Relaxed structures from a DFT study of these cases:
- bulk wurtzite GaN; stress-free
- bulk rock-salt HfN; stress-free
- a shorted capacitor of wurtzite GaN (0001) between N-ended HfN(111) electrodes; 8 cation planes thick, rock-salt HfN strained to fit the film, abrupt single-domain model

They can include metastable forms, forms that only their symmetry keeps from distorting, and reference structures, such as a clean host or a free molecule. Many lattices were held, and may come from another functional. Learned potentials proposed many of the starting structures, and made any amorphous part.

A periodic stack of film and electrode (8 Ga, 5 Hf and 14 N atoms), relaxed in r2SCAN+rVV10 with its third lattice vector free:
27
Lattice="3.1813 0 0 -1.5906 2.7551 0 1.6509 -0.9 35.7318" pbc="T T T"
N 3.206 -0.012 1.749
Ga 1.616 0.907 2.39
N 1.624 0.897 4.337
Ga 3.216 -0.023 4.981
N 3.218 -0.025 6.928
Ga 1.628 0.893 7.572
N 1.635 0.891 9.519
Ga 3.226 -0.028 10.162
N 3.232 -0.029 12.109
Ga 1.642 0.889 12.75
N 1.643 0.894 14.697
Ga 3.234 -0.024 15.339
N 3.225 -0.025 17.287
Ga 1.634 0.892 17.929
N 1.632 0.91 19.862
Hf 0.045 1.839 20.913
N 3.228 -0.007 22.256
Hf 1.642 0.921 23.612
N 0.059 1.838 24.92
Hf 3.247 -0.008 26.181
N 1.662 0.927 27.447
Hf 0.073 1.844 29.009
N 3.256 0.008 29.868
N 1.664 0.928 32.142
Hf 3.261 0.011 32.711
N 3.267 0.007 34.874
Ga 0.087 1.843 35.533
